Relaxed structures: Pnma CaTiO3(010) on P4/nmm SnO(001)

1 cell of CaTiO3(010) on 2 of SnO(001), with [100] along [110]; the film is strained by +0.1% and −1.4% in the plane and +0.5% along its normal. The learned potential PET-MAD placed the film on the substrate, for up to three pairs of terminations. DFT then relaxed up to 6 Å on each side of the interface, with the rest of the substrate held and the rest of the film rigid, and the same atoms of each slab alone.

The interface (10 Ca, 50 O, 20 Sn and 10 Ti atoms), relaxed in r2SCAN+rVV10:
90
Lattice="3.7972 3.7972 0 -3.7972 3.7972 0 0 0 56" pbc="T T F"
Sn -0.005 1.901 7.036
Sn -0.005 5.698 7.036
O 1.893 1.902 8.198
O -0.006 3.801 8.198
O 3.792 3.801 8.198
O 1.893 5.699 8.198
Sn -1.903 3.8 9.35
Sn 1.894 3.801 9.35
Sn 0 1.899 11.941
Sn 0 5.696 11.941
O 0 0 13.093
O -1.899 1.899 13.093
O 1.899 1.899 13.093
O 0 3.797 13.093
Sn -1.899 3.797 14.245
Sn 1.899 3.797 14.245
Sn 0 1.899 16.712
Sn 0 5.696 16.712
O 0 0 17.864
O -1.899 1.899 17.864
O 1.899 1.899 17.864
O 0 3.797 17.864
Sn -1.899 3.797 19.016
Sn 1.899 3.797 19.016
Sn 0 1.899 21.483
Sn 0 5.696 21.483
O 0 0 22.635
O -1.899 1.899 22.635
O 1.899 1.899 22.635
O 0 3.797 22.635
Sn -1.899 3.797 23.786
Sn 1.899 3.797 23.786
Sn 0.012 1.891 26.413
Sn -0.013 5.714 26.413
O -1.9 1.904 27.518
O 0.001 3.801 27.518
O 0.002 0.006 27.619
O 1.9 1.905 27.619
Sn -1.88 3.782 28.715
Sn 1.879 3.82 28.715
O 1.555 1.866 31.446
O -0.054 7.273 31.449
Ti 1.986 3.782 31.803
Ti -1.936 3.908 31.802
O -1.765 1.84 32.002
O -0.08 3.953 32.002
Ca 0.032 2.073 33.521
Ca 0.151 5.751 33.521
O 2.105 3.413 33.634
O -2.304 4.028 33.634
O -1.622 1.892 35.223
O -0.029 4.097 35.224
Ti -1.96 3.754 35.554
Ti 1.83 3.763 35.553
O 1.575 1.894 35.867
O -0.028 7.293 35.865
Ca -0.156 1.714 37.445
O -1.588 3.562 37.444
O 1.643 4.134 37.445
Ca -0.209 5.563 37.444
O 1.545 1.887 39.059
O -0.04 7.269 39.06
Ti -1.938 3.785 39.36
Ti 1.858 3.785 39.36
O -1.629 1.888 39.661
O -0.041 4.1 39.659
Ca 0.074 2.057 41.274
O 2.074 3.438 41.275
O -2.291 4.009 41.275
Ca 0.128 5.804 41.275
O -1.628 1.888 42.889
O -0.04 4.1 42.891
Ti -1.939 3.785 43.19
Ti 1.857 3.785 43.191
O 1.546 1.888 43.493
O -0.04 7.269 43.491
Ca -0.167 1.733 45.065
O -1.603 3.577 45.085
O 1.65 4.122 45.085
Ca -0.189 5.557 45.065
O 1.484 1.876 46.754
O -0.053 7.211 46.754
Ti 1.879 3.81 47.05
Ti -1.909 3.803 47.05
O -1.588 1.881 47.27
O -0.047 4.14 47.269
Ca 0.186 1.968 48.713
Ca 0.048 5.909 48.715
O 2.001 3.472 48.916
O -2.257 3.927 48.916

The strained slab of Pnma CaTiO3(010) alone (10 Ca, 30 O and 10 Ti atoms), relaxed in r2SCAN+rVV10:
50
Lattice="3.7972 3.7972 0 -3.7972 3.7972 0 0 0 30.72" pbc="T T F"
O 1.594 1.873 6.631
O -0.055 7.321 6.633
Ti 1.98 3.773 6.991
Ti -1.953 3.91 6.991
O -1.796 1.849 7.161
O -0.08 3.928 7.161
Ca 0.015 2.062 8.664
Ca 0.135 5.74 8.665
O 2.112 3.432 8.802
O -2.293 4.042 8.802
O -1.619 1.904 10.391
O -0.026 4.109 10.393
Ti -1.961 3.744 10.725
Ti 1.821 3.758 10.727
O 1.579 1.906 11.036
O -0.025 7.306 11.034
Ca -0.155 1.72 12.611
O -1.587 3.569 12.611
O 1.644 4.14 12.611
Ca -0.207 5.57 12.61
O 1.547 1.894 14.225
O -0.039 7.275 14.226
Ti -1.937 3.792 14.526
Ti 1.86 3.792 14.526
O -1.627 1.894 14.828
O -0.039 4.107 14.825
Ca 0.076 2.064 16.441
O 2.075 3.444 16.441
O -2.289 4.016 16.441
Ca 0.129 5.811 16.441
O -1.626 1.894 18.056
O -0.039 4.107 18.057
Ti -1.938 3.791 18.356
Ti 1.859 3.791 18.357
O 1.548 1.894 18.66
O -0.039 7.276 18.657
Ca -0.165 1.74 20.232
Ca -0.187 5.564 20.231
O -1.602 3.583 20.252
O 1.651 4.129 20.251
O 1.486 1.883 21.92
O -0.051 7.218 21.92
Ti -1.908 3.81 22.216
Ti 1.88 3.816 22.216
O -1.587 1.888 22.436
O -0.046 4.147 22.435
Ca 0.188 1.975 23.88
Ca 0.049 5.915 23.881
O 2.002 3.478 24.083
O -2.256 3.934 24.082

The interface (10 Ca, 50 O, 20 Sn and 10 Ti atoms), relaxed in r2SCAN+rVV10:
90
Lattice="3.7972 3.7972 0 -3.7972 3.7972 0 0 0 56" pbc="T T F"
Sn -0.005 1.901 6.819
Sn -0.005 5.698 6.819
O 1.893 1.902 7.982
O -0.006 3.801 7.981
O 3.792 3.801 7.981
O 1.893 5.699 7.982
Sn -1.903 3.8 9.134
Sn 1.894 3.801 9.134
Sn 0 1.899 11.725
Sn 0 5.696 11.725
O 0 0 12.877
O -1.899 1.899 12.877
O 1.899 1.899 12.877
O 0 3.797 12.877
Sn -1.899 3.797 14.029
Sn 1.899 3.797 14.029
Sn 0 1.899 16.496
Sn 0 5.696 16.496
O 0 0 17.648
O -1.899 1.899 17.648
O 1.899 1.899 17.648
O 0 3.797 17.648
Sn -1.899 3.797 18.799
Sn 1.899 3.797 18.799
Sn 0 1.899 21.267
Sn 0 5.696 21.267
O 0 0 22.418
O -1.899 1.899 22.418
O 1.899 1.899 22.418
O 0 3.797 22.418
Sn -1.899 3.797 23.57
Sn 1.899 3.797 23.57
Sn 0.004 1.889 26.166
Sn -0.002 5.692 26.166
O 0.003 3.791 27.309
O -1.897 5.69 27.339
O 1.9 5.689 27.309
O 0.001 7.587 27.339
Sn -1.895 3.784 28.472
Sn 1.893 3.793 28.473
O 0.167 1.593 31.674
O -0.287 5.845 31.674
Ca 2.139 3.894 31.883
Ca -1.782 4.018 31.883
O -1.881 2.257 33.338
O 0.378 3.796 33.337
Ti 0.046 1.93 33.55
Ti 0.052 5.722 33.549
O 3.452 3.79 33.851
O -1.887 5.332 33.851
O -0.19 2.236 35.512
Ca 1.792 3.641 35.538
Ca -2.035 3.671 35.538
O 0.356 5.486 35.512
O 3.505 3.799 37.112
O -1.878 5.383 37.114
Ti 0.02 1.899 37.413
Ti 0.021 5.697 37.413
O -1.879 2.214 37.712
O 0.331 3.799 37.715
O 0.236 1.552 39.329
Ca -1.71 3.918 39.328
Ca 2.034 3.968 39.328
O -0.331 5.92 39.329
O -1.878 2.214 40.944
O 0.331 3.799 40.943
Ti 0.02 1.899 41.244
Ti 0.02 5.696 41.244
O 3.506 3.799 41.547
O -1.878 5.383 41.544
O -0.195 2.248 43.16
Ca 1.803 3.625 43.159
Ca -2.046 3.677 43.159
O 0.371 5.474 43.159
O 3.532 3.808 44.738
O -1.867 5.409 44.739
Ti -0.019 1.868 45.036
Ti -0.002 5.649 45.036
O -1.868 2.214 45.369
O 0.336 3.805 45.371
O 0.265 1.535 46.958
O -0.338 5.94 46.959
Ca -1.704 3.849 47.09
Ca 1.975 3.968 47.09
O -1.92 2.04 48.604
O 0.168 3.752 48.607
Ti 0.143 1.882 48.769
Ti 0.006 5.816 48.769
O 3.55 3.778 49.131
O -1.894 5.423 49.128

The strained slab of Pnma CaTiO3(010) alone (10 Ca, 30 O and 10 Ti atoms), relaxed in r2SCAN+rVV10:
50
Lattice="3.7972 3.7972 0 -3.7972 3.7972 0 0 0 30.72" pbc="T T F"
O 0.166 1.578 6.631
O -0.301 5.842 6.631
Ca 2.148 3.89 6.835
Ca -1.787 4.028 6.836
O -1.884 2.26 8.279
O 0.381 3.792 8.278
Ti 0.041 1.929 8.501
Ti 0.048 5.719 8.502
O 3.439 3.785 8.801
O -1.891 5.318 8.801
O -0.193 2.235 10.459
Ca 1.789 3.638 10.491
Ca -2.037 3.668 10.492
O 0.355 5.482 10.459
O 3.502 3.796 12.062
O -1.881 5.38 12.064
Ti 0.018 1.897 12.364
Ti 0.019 5.694 12.364
O -1.881 2.212 12.663
O 0.328 3.796 12.665
O 0.233 1.549 14.279
Ca -1.712 3.916 14.278
Ca 2.031 3.966 14.278
O -0.333 5.918 14.279
O -1.881 2.212 15.895
O 0.329 3.796 15.893
Ti 0.017 1.896 16.195
Ti 0.018 5.694 16.194
O 3.503 3.796 16.497
O -1.88 5.381 16.495
O -0.197 2.245 18.11
Ca 1.801 3.622 18.11
Ca -2.049 3.675 18.109
O 0.369 5.471 18.109
O 3.53 3.805 19.689
O -1.869 5.406 19.689
Ti -0.021 1.865 19.986
Ti -0.005 5.647 19.986
O -1.87 2.212 20.32
O 0.334 3.803 20.322
O 0.263 1.532 21.909
O -0.34 5.937 21.909
Ca -1.706 3.847 22.041
Ca 1.973 3.965 22.041
O -1.922 2.038 23.555
O 0.166 3.75 23.557
Ti 0.14 1.88 23.719
Ti 0.004 5.814 23.72
O 3.547 3.775 24.081
O -1.897 5.42 24.078
